Relaxed point defects in Pb2Ti3O8 (C2/m)

Each is one defect in a periodic cell, named by the atoms that it adds and removes. Nearby atoms may have rearranged, and its site needn't be the most stable one. Unless it was free, the lattice is the bulk crystal's, which may come from another functional.

One interstitial Cu atom (CuO40Pb10Ti15, charge +3), loosely relaxed in r2SCAN+rVV10:
66
Lattice="-7.8605 -2.9997 4.7954 2.5994 -2.9997 9.6758 -6.1068 8.9991 -0.0283" pbc="T T T"
O -1.36 1.253 0.475
O -5.727 2.995 1.916
Ti -0.894 1.505 2.407
O -5.604 5.995 2.356
O -2.169 2.967 2.527
Ti -6.904 4.562 2.529
Ti -6.85 7.42 2.504
O -8.144 6.005 2.661
O -2.097 -0.054 2.888
Pb -10.055 6.006 3.944
Pb -4.079 2.978 3.961
O -6.516 -1.749 4.262
O -6.584 1.603 4.288
O -0.376 -1.304 4.357
O -6.502 4.328 4.359
Ti -1.755 0.001 4.82
Ti -7.827 2.967 4.816
O -3.132 1.304 5.282
O -9.217 1.667 5.307
O -9.16 4.373 5.339
O -3.113 4.671 5.26
O -3.011 -1.398 5.352
Pb -5.59 -0.065 5.599
Pb -11.259 3.034 5.715
Pb -5.537 6.023 5.655
O -7.483 -2.998 6.707
O -7.491 2.98 6.722
O -1.409 0.055 6.753
O -7.502 -0.026 6.982
Ti -2.759 1.58 7.108
Ti -2.709 4.444 7.087
O -7.444 6.033 7.086
Ti -2.613 -1.501 7.233
Ti -8.764 1.358 7.197
Ti -8.707 4.644 7.21
O -4.006 3.005 7.258
O -3.863 -2.974 7.457
O -3.884 -0.003 7.731
O -9.98 3.017 7.691
O -3.883 6.002 7.697
Pb -6.21 2.96 8.694
Pb -5.774 -2.933 8.84
Pb 0.338 -0.023 8.829
O -8.358 -1.601 9.084
O -8.315 1.624 9.071
O -8.256 4.33 9.101
O -2.145 -1.254 9.166
O -2.36 1.597 9.155
Ti -9.644 3.031 9.598
Cu -3.506 2.998 9.649
Ti -3.495 -0.022 9.671
O -10.885 4.399 10.123
O -4.654 4.401 10.133
O -4.846 -1.252 10.179
O -4.638 1.59 10.16
Pb -1.241 -2.976 10.491
Pb -7.419 -0.011 10.464
O -9.271 2.945 11.52
O -9.33 -0.006 11.75
O -3.124 -2.989 11.885
Ti -4.377 -4.446 12.039
Ti -4.385 -1.553 12.076
O -5.638 -3.01 12.231
O -5.597 0.056 12.568
O -10.237 1.407 13.932
Ti -5.269 -5.978 14.443

One interstitial Cu atom (CuO40Pb10Ti15, charge -1), loosely relaxed in r2SCAN+rVV10:
66
Lattice="-7.8605 -2.9997 4.7954 2.5994 -2.9997 9.6758 -6.1068 8.9991 -0.0283" pbc="T T T"
O -1.366 1.413 0.542
Cu -4.591 4.326 1.56
O -5.838 5.93 2.095
Ti -7.184 4.563 2.358
Ti -6.949 7.421 2.369
O -8.351 6.021 2.603
O -2.008 3.028 2.663
O -2.112 0.05 2.925
Pb -4.002 3.037 3.955
Pb -10.168 6.036 4.041
O -6.658 -1.649 4.244
O -6.574 1.593 4.242
O -6.455 4.308 4.184
O -0.383 -1.363 4.256
Ti -1.717 0.03 4.824
Ti -7.725 3.021 4.827
O -2.929 -1.401 5.338
O -2.99 1.353 5.324
O -3.046 4.647 5.267
O -9.134 1.74 5.376
O -8.881 4.475 5.372
Pb -5.568 -0.03 5.503
Pb -11.188 3.274 5.49
Pb -5.557 5.996 5.549
O -7.5 -3.026 6.656
O -1.367 0.032 6.799
O -7.333 2.975 6.752
O -7.38 -0.006 6.997
Ti -2.553 -1.538 7.228
Ti -8.714 -1.449 7.208
Ti -8.607 1.446 7.244
Ti -2.658 1.574 7.245
Ti -2.717 4.444 7.241
O -7.331 6.063 7.154
O -3.969 2.997 7.286
Ti -8.566 4.597 7.278
O -3.779 -3.03 7.386
O -3.968 -0.102 7.638
O -9.867 3.077 7.677
O -3.997 6.018 7.663
Pb -5.76 -3.042 8.72
Pb -5.788 3.022 8.836
Pb 0.259 0.086 9.002
O -8.202 -1.678 9.089
O -2.469 1.38 9.122
O -8.25 1.667 9.125
O -2.292 -1.342 9.152
O -8.227 4.373 9.18
Ti -3.693 -0.066 9.525
Ti -9.61 3.008 9.638
Ti -3.617 5.984 9.609
O -5 -1.4 10.132
O -10.943 4.359 10.094
O -5 1.286 10.179
O -4.958 4.703 10.19
Pb -1.274 -2.943 10.535
Pb -7.38 -0.031 10.478
O -3.264 -0.122 11.504
O -9.301 3.003 11.562
O -3.225 -3.015 11.863
O -9.284 0.009 11.923
Ti -4.476 -1.582 12.043
Ti -4.499 -4.448 12.053
O -5.759 -3.014 12.247
O -5.73 0.004 12.622
O -10.276 1.611 13.88

One interstitial Cu atom (CuO40Pb10Ti15, atomic moments summing to 0.7 μB), loosely relaxed in r2SCAN+rVV10:
66
Lattice="-7.8605 -2.9997 4.7954 2.5994 -2.9997 9.6758 -6.1068 8.9991 -0.0283" pbc="T T T"
O -1.352 1.379 0.529
Cu -4.666 4.374 1.569
O -5.76 5.938 2.184
Ti -7.173 4.565 2.376
Ti -6.908 7.422 2.38
O -2.105 3.018 2.613
O -8.325 6.034 2.566
O -2.116 0.033 2.919
Pb -3.991 2.983 4.044
Pb -10.13 6.095 3.989
O -6.53 4.331 4.227
O -6.63 -1.624 4.256
O -0.402 -1.356 4.286
O -6.611 1.599 4.261
Ti -1.72 0.043 4.826
Ti -7.783 3.016 4.812
O -2.987 -1.359 5.33
O -9.209 1.726 5.332
O -9.038 4.446 5.321
O -3.041 4.632 5.302
O -2.987 1.379 5.363
Pb -11.174 3.31 5.456
Pb -5.604 -0.014 5.559
Pb -5.562 5.991 5.563
O -7.493 -3.014 6.689
O -7.423 2.991 6.727
O -1.37 0.011 6.79
O -7.447 0.006 6.994
O -7.389 6.034 7.087
Ti -2.586 -1.55 7.207
Ti -8.755 -1.452 7.188
Ti -8.678 1.439 7.224
Ti -2.606 1.581 7.295
Ti -2.654 4.451 7.253
Ti -8.634 4.594 7.26
O -3.833 -3.019 7.374
O -3.909 3 7.372
O -3.94 -0.062 7.673
O -9.953 3.064 7.664
O -3.948 5.998 7.687
Pb -5.783 -3.04 8.748
Pb -5.761 3.01 8.835
Pb 0.305 0.03 8.92
O -8.241 -1.652 9.082
O -2.285 -1.381 9.133
O -8.303 1.658 9.084
O -8.27 4.371 9.131
O -2.329 1.337 9.17
Ti -3.656 -0.095 9.548
Ti -9.642 3.01 9.622
Ti -3.566 5.981 9.623
O -4.971 -1.385 10.138
O -10.954 4.349 10.106
O -4.91 1.316 10.175
O -4.867 4.656 10.175
Pb -7.367 -0.002 10.441
Pb -1.271 -2.968 10.51
O -3.214 -0.148 11.541
O -9.274 3.015 11.535
O -3.193 -3.019 11.864
O -9.224 0.005 11.932
Ti -4.442 -1.585 12.047
Ti -4.463 -4.447 12.06
O -5.735 -3.02 12.228
O -5.714 0.006 12.581
O -10.143 1.669 13.888

One interstitial Cu atom (CuO40Pb10Ti15, charge +2, atomic moments summing to 1 μB), loosely relaxed in r2SCAN+rVV10:
66
Lattice="-7.8605 -2.9997 4.7954 2.5994 -2.9997 9.6758 -6.1068 8.9991 -0.0283" pbc="T T T"
O -1.361 1.286 0.486
O -5.719 2.986 1.917
O -5.636 5.995 2.328
Ti -0.894 1.514 2.408
Ti -6.944 4.557 2.463
Ti -6.889 7.43 2.457
O -2.165 2.984 2.55
O -8.178 6.005 2.628
O -2.112 -0.026 2.894
Pb -10.08 6.01 3.949
Pb -4.058 2.97 3.987
O -6.538 -1.711 4.264
O -0.399 -1.313 4.336
O -6.583 1.608 4.294
O -6.52 4.334 4.335
Ti -1.755 0.002 4.822
Ti -7.817 2.983 4.809
O -3.022 -1.394 5.349
O -3.11 1.312 5.31
O -9.216 1.666 5.311
O -9.17 4.372 5.331
O -3.089 4.666 5.282
Pb -5.595 -0.053 5.602
Pb -5.551 6.031 5.629
Pb -11.278 3.025 5.683
O -7.489 -2.98 6.711
O -7.481 2.984 6.721
O -1.394 0.029 6.75
O -7.5 -0.013 6.99
O -7.446 6.017 7.062
Ti -2.611 -1.51 7.231
Ti -8.762 1.378 7.196
Ti -2.723 1.57 7.162
Ti -2.674 4.441 7.154
Ti -8.708 4.623 7.212
O -3.98 3.002 7.287
O -3.864 -2.985 7.448
O -3.878 -0.023 7.729
O -9.991 3.014 7.688
O -3.89 6.014 7.697
Pb -6.192 2.966 8.726
Pb -5.77 -2.946 8.836
Pb 0.336 -0.017 8.828
O -8.348 -1.605 9.087
O -2.301 1.512 9.134
O -8.303 1.628 9.077
O -8.254 4.335 9.097
O -2.141 -1.286 9.153
Ti 2.577 -2.981 9.646
Ti -9.653 3.019 9.6
Cu -3.506 2.996 9.648
Ti -3.48 -0.023 9.674
O -10.885 4.396 10.115
O -4.826 -1.292 10.174
O -4.696 1.502 10.179
O -4.713 4.484 10.157
Pb -1.236 -2.981 10.494
Pb -7.396 -0.009 10.456
O -9.266 2.964 11.52
O -9.297 -0.007 11.782
O -3.124 -2.992 11.894
Ti -4.377 -4.443 12.047
Ti -4.386 -1.554 12.066
O -5.639 -3.006 12.221
O -5.608 0.033 12.566
O -10.178 1.492 13.91

One interstitial B atom (BO40Pb10Ti15, charge +3), loosely relaxed in r2SCAN+rVV10:
66
Lattice="-7.8605 -2.9997 4.7954 2.5994 -2.9997 9.6758 -6.1068 8.9991 -0.0283" pbc="T T T"
O -1.35 1.165 0.515
O -5.745 6.003 1.849
O -5.739 3.052 1.93
O -2.201 2.947 2.514
Ti -6.986 4.445 2.613
Ti -6.966 7.556 2.631
O -8.12 6.012 2.709
O -2.112 -0.074 2.93
Pb -10.087 6.059 3.94
Pb -4.045 2.971 4.013
O -6.605 1.617 4.241
O -6.561 -1.613 4.277
O -6.458 4.343 4.333
O -0.297 -1.345 4.367
Ti -13.821 6.005 4.745
Ti -7.917 2.894 4.83
Ti -1.739 0.114 4.932
O -9.231 1.619 5.253
O -9.147 4.372 5.27
O -3.084 4.642 5.32
O -3.002 -1.342 5.355
O -3.041 1.366 5.377
Pb -11.434 3.03 5.47
Pb -5.598 0.022 5.605
Pb -5.53 5.998 5.752
O -7.488 -3.032 6.734
O -7.534 2.954 6.674
O -1.332 -0.016 6.772
O -7.536 -0.015 6.944
Ti -8.744 -1.456 7.142
O -7.5 5.994 7.064
Ti -2.642 -1.54 7.199
Ti -8.857 1.388 7.197
Ti -2.594 4.444 7.206
Ti -8.81 4.613 7.164
Ti -2.65 1.596 7.3
O -3.925 -2.973 7.375
O -3.874 3.016 7.42
O -10.041 2.981 7.638
O -3.858 6.011 7.736
O -3.841 0.015 7.766
Pb -6.107 2.983 8.537
Pb -5.785 -2.894 8.846
Pb 0.32 -0.127 8.821
O -8.347 1.628 9.025
O -8.322 4.313 9.031
O -8.322 -1.607 9.069
O -2.08 1.342 9.118
O -2.177 -1.379 9.187
Ti -9.693 3.005 9.575
Ti -3.351 -0.021 9.668
O -4.563 1.773 10.102
O -4.562 4.234 10.096
O -10.958 4.37 10.1
O -4.83 -1.186 10.169
Pb -1.261 -3.091 10.445
Pb -7.395 0.03 10.398
B -4.046 3.005 10.433
O -9.246 3.031 11.481
O -3.134 -2.987 11.826
O -9.212 0.009 11.833
Ti -4.399 -4.452 12.001
Ti -4.392 -1.583 12.015
O -5.655 -2.993 12.158
O -5.642 0.072 12.533
O -9.961 1.675 13.87

One interstitial B atom (BO40Pb10Ti15, charge +1), loosely relaxed in r2SCAN+rVV10:
66
Lattice="-7.8605 -2.9997 4.7954 2.5994 -2.9997 9.6758 -6.1068 8.9991 -0.0283" pbc="T T T"
O -1.171 1.458 0.572
B -2.062 2.462 0.774
O -5.712 3.025 1.845
O -2.11 2.873 2.131
O -5.722 6.029 2.174
Ti -6.962 4.547 2.389
Ti -7.029 7.434 2.412
O -8.242 5.991 2.583
O -2.113 0.036 2.887
O -8.137 3.025 2.958
Pb -4.094 3.014 3.901
Pb -10.159 5.865 3.98
O -6.463 -1.741 4.266
O -0.547 -1.369 4.331
O -6.304 1.722 4.25
O -6.371 4.381 4.282
Ti -1.923 -0.072 4.812
Ti -7.672 3.029 4.848
O -3.204 -1.405 5.295
O -3.225 1.316 5.308
O -8.869 1.606 5.304
O -9.017 4.332 5.331
O -3.208 4.67 5.343
Pb -5.567 -0.051 5.613
Pb -11.802 2.923 5.564
Pb -5.628 6.062 5.685
O -1.558 -0.083 6.749
O -7.426 -2.989 6.792
O -7.385 2.962 6.822
O -7.559 5.999 7.093
Ti -2.703 -1.589 7.245
O -7.395 -0.025 7.218
Ti -8.595 1.504 7.179
Ti -2.887 1.579 7.19
Ti -2.727 4.433 7.171
Ti -8.831 4.55 7.221
O -4.003 -3.088 7.353
Ti -8.485 -1.543 7.4
O -4.078 3.014 7.4
O -9.965 2.919 7.644
O -4.054 0.003 7.712
O -3.905 6.009 7.767
Pb -5.759 -3.027 8.932
Pb -5.853 3.047 8.949
O -2.444 -1.428 9.1
O -2.352 1.359 9.07
O -8.423 1.545 9.127
O -8.392 4.336 9.125
O -8.382 -1.642 9.239
Ti -3.641 0.005 9.611
Ti -9.636 2.934 9.62
O -4.888 1.365 10.216
O -10.933 4.34 10.189
O -4.827 4.728 10.218
O -4.92 -1.333 10.256
Pb -1.283 -2.948 10.36
Pb -7.376 -0.023 10.586
O -9.271 2.887 11.535
O -3.072 -3.019 11.85
O -9.431 -0.036 11.785
Ti -4.374 -4.442 12.076
Ti -4.296 -1.564 12.087
O -5.538 -3.003 12.352
Pb -7.677 -2.285 13.204
O -10.127 1.558 13.941
Ti -11.301 2.947 14.41

One interstitial P atom (O40PPb10Ti15, charge -1), loosely relaxed in r2SCAN+rVV10:
66
Lattice="-7.8605 -2.9997 4.7954 2.5994 -2.9997 9.6758 -6.1068 8.9991 -0.0283" pbc="T T T"
O -1.149 1.389 0.538
P -3.5 2.955 2.054
O -5.794 5.931 2.194
Ti -7.099 4.554 2.296
O -8.324 6.046 2.449
Ti -7.011 7.407 2.367
O -1.917 2.977 2.652
O -2.047 0.022 2.852
Pb -10.203 5.958 3.988
O -6.458 -1.655 4.245
O -6.688 1.645 4.175
O -6.773 4.41 4.199
O -0.497 -1.428 4.291
Pb -4.447 3.076 4.543
Ti -8.042 3.012 4.689
Ti -13.843 5.946 4.736
Ti -1.776 0.032 4.788
O -3.119 -1.312 5.272
O -2.973 1.404 5.31
O -9.158 1.563 5.337
O -9.289 4.282 5.318
O -2.84 4.58 5.344
Pb -5.53 0.043 5.491
Pb -5.691 5.969 5.568
Pb -11.637 2.715 5.773
O -7.453 3.015 6.636
O -7.375 -3.039 6.724
O -1.408 -0.041 6.732
O -7.519 6.013 6.929
O -7.29 -0.01 7.067
Ti -2.682 -1.553 7.168
Ti -8.491 -1.51 7.191
Ti -8.512 1.491 7.204
Ti -2.572 1.561 7.243
Ti -8.769 4.553 7.223
O -3.937 -3.026 7.332
O -3.814 3.024 7.406
O -3.974 -0.001 7.616
O -9.907 2.928 7.694
O -3.817 5.978 7.71
Pb -5.773 -3.117 8.824
Pb -5.76 3.127 8.789
Pb 0.288 -0.084 8.924
O -8.313 4.408 9.037
O -8.186 -1.739 9.092
O -2.379 -1.399 9.055
O -2.332 1.313 9.105
O -8.093 1.719 9.068
Ti -3.678 -0.032 9.517
Ti -9.494 2.977 9.632
O -4.976 -1.379 10.094
O -4.977 1.364 10.071
O -10.85 4.295 10.131
O -4.729 4.667 10.156
Pb -7.288 -0.032 10.396
Pb -1.179 -2.773 10.613
O -3.339 0.003 11.482
O -9.134 3.003 11.552
O -3.151 -2.968 11.845
O -9.15 -0.056 11.918
Ti -4.384 -4.469 12.024
Ti -4.452 -1.599 12.01
Ti -10.377 1.421 12.037
O -5.664 -3.074 12.181
O -5.798 -0.006 12.487
O -9.973 1.637 13.919

One interstitial P atom (O40PPb10Ti15, charge +1), loosely relaxed in r2SCAN+rVV10:
66
Lattice="-7.8605 -2.9997 4.7954 2.5994 -2.9997 9.6758 -6.1068 8.9991 -0.0283" pbc="T T T"
O -1.405 1.193 0.523
O -5.242 3.139 1.885
Ti -0.854 1.441 2.35
O -2.49 3.039 2.344
Ti -6.888 4.618 2.421
O -5.599 6.025 2.399
P -3.952 2.35 2.53
Ti -6.847 7.435 2.453
O -8.134 6.004 2.577
O -2.074 -0.073 2.909
Pb -10.109 6.1 3.927
O -6.678 -1.576 4.224
O -6.773 1.531 4.244
O -0.33 -1.273 4.341
O -6.614 4.31 4.291
Ti -8.082 3.033 4.667
Ti -1.738 0.036 4.836
Pb -4.669 2.899 5.109
O -9.374 1.697 5.195
O -9.285 4.39 5.205
O -2.997 -1.342 5.339
O -3.091 4.578 5.418
O -2.934 1.37 5.451
Pb -5.769 -0.064 5.603
Pb -11.654 3.041 5.574
Pb -5.585 6.042 5.613
O -7.656 2.954 6.643
O -7.441 -2.917 6.737
O -1.255 -0.048 6.745
O -7.681 0.016 6.901
O -7.494 5.944 6.998
Ti -8.882 1.507 7.078
Ti -2.611 -1.599 7.211
Ti -8.761 4.548 7.22
Ti -2.382 1.532 7.272
O -3.915 -2.968 7.366
O -10.14 2.988 7.606
O -3.651 2.963 7.639
O -3.77 0.015 7.744
O -3.899 5.928 7.714
Pb 0.241 -0.131 8.835
Pb -5.735 -2.921 8.867
Pb -5.598 2.973 8.889
O -8.354 -1.551 9.039
O -8.5 1.574 8.968
O -8.48 4.312 9.019
O -2.113 -1.432 9.112
O -1.925 1.257 9.11
Ti -9.771 2.93 9.503
Ti -3.35 -0.02 9.571
Ti -3.518 5.964 9.571
O -11.067 4.294 10.073
O -4.648 -1.283 10.202
O -4.519 1.409 10.204
O -4.59 4.502 10.198
Pb -7.347 0.084 10.256
Pb -1.198 -3.055 10.6
O -9.256 3.045 11.46
O -3.232 -3.061 11.848
O -9.037 0.028 11.842
Ti -4.403 -4.525 11.97
O -5.77 -3.051 12.065
Ti -4.562 -1.707 12.056
Ti -10.339 1.429 12.057
O -5.572 0.03 12.415
O -9.896 1.777 13.894

One interstitial P atom (O40PPb10Ti15, charge +3), loosely relaxed in r2SCAN+rVV10:
66
Lattice="-7.8605 -2.9997 4.7954 2.5994 -2.9997 9.6758 -6.1068 8.9991 -0.0283" pbc="T T T"
O -1.615 1.206 0.459
O -2.417 2.916 1.908
O -5.571 3.098 2.059
O -5.651 6.049 2.274
Ti -0.867 1.458 2.416
Ti -6.935 7.396 2.44
Ti -6.898 4.532 2.486
O -8.192 5.964 2.611
O -2.207 -0.011 2.89
O -8.048 2.982 2.936
Pb -10.105 5.854 3.941
Pb -4.098 2.949 4.043
O -6.714 -1.663 4.319
O -0.466 -1.255 4.297
O -6.362 4.377 4.346
O -6.316 1.675 4.391
Ti -1.847 0.004 4.779
Ti -7.677 3.061 4.883
O -9.07 1.763 5.204
O -3.101 -1.478 5.285
O -8.961 4.44 5.331
O -3.266 1.191 5.433
O -3.42 4.73 5.395
Pb -11.721 3.064 5.611
Pb -5.674 -0.116 5.676
Pb -5.595 6.148 5.731
O -7.567 -2.902 6.709
O -1.425 -0.105 6.7
O -7.505 2.912 6.84
O -7.656 -0.009 7.028
Ti -2.684 -1.578 7.059
Ti -8.815 1.536 7.061
Ti -2.731 4.436 7.143
Ti -2.8 1.517 7.231
Ti -8.792 4.592 7.27
O -7.548 6.028 7.252
O -3.968 -3.022 7.427
O -4.011 2.919 7.488
O -10.136 2.997 7.57
O -3.977 6 7.723
O -3.73 -0.183 7.908
Pb -5.674 -2.802 8.973
O -8.828 1.429 8.998
Pb -5.747 2.889 8.96
O -8.579 -1.501 9.084
O -2.066 1.362 9.071
O -8.498 4.207 9.096
Ti -9.901 2.98 9.512
Ti -3.549 5.87 9.546
Ti -3.27 0.07 9.834
O -1.474 -1.219 9.927
P -0.043 -0.598 10.054
O -11.065 4.407 10.14
O -4.269 -1.505 10.234
Pb -7.542 0.148 10.248
O -4.593 1.318 10.231
O -4.785 4.549 10.203
Pb -1.226 -3.491 10.689
O -9.374 2.934 11.463
O -9.405 -0.019 11.643
Ti -4.409 -4.459 12.105
O -3.016 -3.139 12.112
Ti -4.144 -1.593 12.147
O -5.509 -2.91 12.217
Pb -7.492 -1.891 12.825
O -10.145 1.608 13.853

One interstitial P atom (O40PPb10Ti15, charge +5), loosely relaxed in r2SCAN+rVV10:
66
Lattice="-7.8605 -2.9997 4.7954 2.5994 -2.9997 9.6758 -6.1068 8.9991 -0.0283" pbc="T T T"
O -1.336 1.214 0.468
O -5.666 6.018 1.664
O -5.744 3.018 1.881
O -2.142 2.964 2.403
Ti -6.96 4.504 2.479
Ti -6.941 7.478 2.468
O -8.128 6.006 2.639
O -2.115 -0.091 2.87
Pb -4.074 2.968 3.861
Pb -10.014 6.017 3.953
O -6.358 4.408 4.226
O -6.488 -1.777 4.257
O -0.36 -1.353 4.278
O -6.459 1.668 4.254
Ti -7.829 -2.977 4.776
Ti -1.75 -0.001 4.823
Ti -7.695 3.01 4.871
O -9.031 1.67 5.264
O -9.006 4.424 5.33
O -2.976 -1.386 5.364
O -3.145 1.351 5.365
O -3.254 4.591 5.391
Pb -5.552 -0.061 5.606
Pb -11.109 3.035 5.552
Pb -5.537 6.033 5.756
O -7.496 -3.016 6.704
O -1.391 0.09 6.774
O -7.438 3.017 6.76
O -7.472 -0.044 7.021
Ti -2.674 1.523 7.145
Ti -2.653 4.498 7.137
Ti -8.726 -1.482 7.174
Ti -8.741 1.346 7.176
Ti -8.726 4.653 7.232
O -7.468 6.035 7.211
Ti -2.642 -1.518 7.263
O -3.892 -2.959 7.417
O -3.87 0.015 7.733
O -10.034 2.979 7.651
O -3.867 5.981 7.734
O -3.947 2.978 7.951
Pb -5.81 -2.938 8.829
Pb 0.375 -0.032 8.876
Pb -6.363 2.968 8.858
O -8.389 -1.615 9.074
O -8.464 1.574 9.081
O -8.441 4.329 9.146
O -2.169 -1.214 9.175
O -2.407 4.277 9.244
O -2.403 1.729 9.267
Ti -9.774 2.989 9.54
P -3.505 2.999 9.645
Ti -3.534 -0.023 9.664
O -4.605 1.723 10.049
O -4.609 4.27 10.023
O -4.877 -1.223 10.183
O -11.012 4.332 10.156
Pb -1.281 -2.967 10.44
Pb -7.463 -0.021 10.459
O -9.299 2.904 11.515
O -3.142 -2.995 11.833
O -9.347 -0.007 11.771
Ti -4.393 -4.443 12.038
Ti -4.374 -1.555 12.075
O -5.624 -3.003 12.28
O -5.574 0.096 12.572

One interstitial P atom (O40PPb10Ti15, atomic moments summing to 0.7 μB), relaxed in r2SCAN+rVV10:
66
Lattice="-7.8605 -2.9997 4.7954 2.5994 -2.9997 9.6758 -6.1068 8.9991 -0.0283" pbc="T T T"
O -1.486 1.374 0.476
O -5.71 2.996 1.897
O -5.766 6.029 2.183
Ti -0.982 1.564 2.355
Ti -6.992 4.537 2.359
Ti -7.037 7.424 2.353
O -2.222 3.037 2.548
O -8.28 5.957 2.54
O -2.264 0.004 2.878
Pb -4.117 2.97 4.027
Pb -10.116 5.958 3.976
O -0.533 -1.342 4.24
O -6.51 4.333 4.249
O -6.739 -1.632 4.259
O -6.576 1.625 4.26
Ti -1.905 0.017 4.749
Ti -7.823 2.967 4.76
O -3.134 1.325 5.346
O -9.15 1.677 5.331
O -9.08 4.407 5.33
O -3.134 4.679 5.291
O -3.054 -1.412 5.359
Pb -5.577 6.001 5.531
Pb -5.58 -0.191 5.746
Pb -11.674 3.205 5.683
O -7.673 -2.988 6.658
O -1.357 0.012 6.705
O -7.429 2.995 6.725
P -5.295 -3.001 6.806
O -7.559 -0.036 7.023
O -7.372 6.002 7.076
Ti -2.444 -1.476 7.248
Ti -8.801 1.42 7.207
Ti -8.545 4.491 7.202
Ti -2.701 4.464 7.197
Ti -2.683 1.583 7.256
O -3.958 2.987 7.346
O -3.775 -2.999 7.454
O -4.014 6.006 7.643
O -3.844 -0.045 7.705
O -9.962 3.034 7.656
Pb -5.805 2.932 8.834
Pb 0.302 0.11 8.851
O -8.436 -1.614 9.06
O -2.09 -1.3 9.116
O -2.253 1.406 9.087
O -8.376 1.621 9.098
O -8.268 4.317 9.099
Pb -6.171 -2.927 9.309
Ti -3.71 5.99 9.53
Ti -3.472 0.006 9.641
Ti -9.689 3.042 9.584
O -10.919 4.395 10.109
O -4.987 4.644 10.133
O -4.73 -1.371 10.154
O -4.798 1.333 10.165
Pb -7.462 0.027 10.409
Pb -1.231 -3.011 10.46
O -9.313 3 11.542
O -9.288 0.039 11.807
O -3.133 -3.023 11.924
Ti -4.388 -4.425 12.074
Ti -4.371 -1.558 12.059
O -5.682 -2.967 12.153
O -5.644 0.013 12.537
O -10.255 1.638 13.875

One interstitial P atom (O40PPb10Ti15, charge +2, atomic moments summing to 0.6 μB), loosely relaxed in r2SCAN+rVV10:
66
Lattice="-7.8605 -2.9997 4.7954 2.5994 -2.9997 9.6758 -6.1068 8.9991 -0.0283" pbc="T T T"
O -1.411 1.22 0.51
O -5.188 3.162 1.925
Ti -0.851 1.424 2.339
O -2.535 3.046 2.333
Ti -6.906 4.642 2.437
O -5.625 6.05 2.374
Ti -6.882 7.45 2.437
P -3.946 2.4 2.563
O -8.163 6.003 2.577
O -2.107 -0.05 2.892
Pb -10.113 6.074 3.954
O -6.675 -1.608 4.221
O -0.37 -1.262 4.319
O -6.739 1.537 4.253
O -6.602 4.323 4.3
Ti -8.058 3.025 4.663
Ti -1.77 0.047 4.815
O -9.343 1.7 5.216
Pb -4.665 2.927 5.183
O -9.245 4.387 5.24
O -3.008 -1.353 5.346
O -2.976 1.365 5.437
O -3.096 4.59 5.396
Pb -5.768 -0.098 5.585
Pb -11.651 3.04 5.591
Pb -5.586 6.094 5.593
O -7.462 -2.931 6.718
O -1.276 -0.032 6.734
O -7.594 2.941 6.656
O -7.687 0.008 6.896
O -7.473 5.955 7.013
Ti -8.81 1.537 7.082
Ti -2.595 -1.59 7.204
Ti -8.741 4.562 7.218
Ti -2.399 1.526 7.263
O -3.887 -2.977 7.398
O -10.091 3.009 7.611
O -3.717 2.957 7.561
O -3.905 5.935 7.689
O -3.779 0.005 7.758
Pb 0.25 -0.105 8.824
Pb -5.723 -2.909 8.873
Pb -5.6 2.916 8.912
O -8.383 -1.55 9.032
O -8.496 1.554 8.976
O -8.408 4.288 9.033
O -2.081 -1.419 9.124
O -1.95 1.284 9.104
Ti -9.766 2.92 9.505
Ti -3.571 5.961 9.548
Ti -3.338 -0.019 9.565
O -11.022 4.311 10.063
O -4.609 -1.293 10.22
O -4.502 1.388 10.23
O -4.685 4.529 10.181
Pb -7.364 0.051 10.276
Pb -1.24 -3.13 10.494
O -9.249 3.021 11.468
O -9.072 0.024 11.84
O -3.2 -3.067 11.855
Ti -4.378 -4.529 11.973
O -5.746 -3.059 12.072
Ti -4.543 -1.715 12.067
Ti -10.351 1.436 12.061
O -5.559 0.021 12.429
O -9.966 1.731 13.898

One interstitial P atom (O40PPb10Ti15, charge +4, atomic moments summing to 0.7 μB), loosely relaxed in r2SCAN+rVV10:
66
Lattice="-7.8605 -2.9997 4.7954 2.5994 -2.9997 9.6758 -6.1068 8.9991 -0.0283" pbc="T T T"
O -1.547 1.335 0.446
P -2.648 2.398 0.575
O -2.463 2.911 2.043
O -5.642 3.108 2.044
O -5.721 6.018 2.251
Ti -6.982 7.389 2.432
Ti -6.966 4.543 2.469
O -8.259 5.981 2.572
O -2.181 0.029 2.877
Pb -10.154 5.864 3.952
Pb -4.181 2.963 4.084
O -6.725 -1.661 4.318
O -0.503 -1.302 4.291
O -6.475 4.374 4.331
O -6.394 1.67 4.36
Ti -1.841 0.008 4.777
Ti -7.768 3.031 4.824
O -9.123 1.685 5.248
O -3.119 -1.445 5.275
O -9.056 4.386 5.331
O -3.216 1.228 5.412
O -3.306 4.694 5.385
Pb -5.689 -0.099 5.647
Pb -11.716 3.044 5.659
Pb -5.613 6.108 5.691
O -7.54 -2.931 6.714
O -1.409 -0.097 6.7
O -7.503 2.922 6.8
Ti -2.698 -1.572 7.034
O -7.638 -0.012 7.037
Ti -8.759 1.56 7.111
Ti -2.666 4.421 7.14
Ti -2.764 1.516 7.226
O -7.538 6.036 7.178
Ti -8.638 -1.566 7.27
Ti -8.783 4.605 7.25
O -3.957 -3.016 7.418
O -3.954 2.937 7.454
O -10.102 2.978 7.61
O -3.943 5.965 7.715
O -3.726 -0.16 7.883
Pb -5.746 2.936 8.884
Pb -5.652 -2.841 8.973
O -8.676 1.482 9.032
O -8.484 -1.549 9.116
O -2.089 1.37 9.093
O -8.445 4.233 9.08
Ti -9.84 2.99 9.536
Ti -3.505 5.844 9.542
Ti -3.346 0.116 9.815
O -1.443 -1.137 9.912
O -11.021 4.383 10.139
O -4.235 -1.524 10.194
O -4.694 1.312 10.207
O -4.833 4.616 10.193
Pb -7.486 0.139 10.268
Pb -1.25 -3.488 10.681
O -9.328 2.96 11.491
O -9.313 -0.045 11.722
Ti -4.422 -4.475 12.103
O -3.032 -3.135 12.122
O -5.541 -2.923 12.15
Ti -4.164 -1.61 12.112
O -5.553 -0.059 12.587
Pb -7.486 -1.921 12.847
O -10.111 1.594 13.879
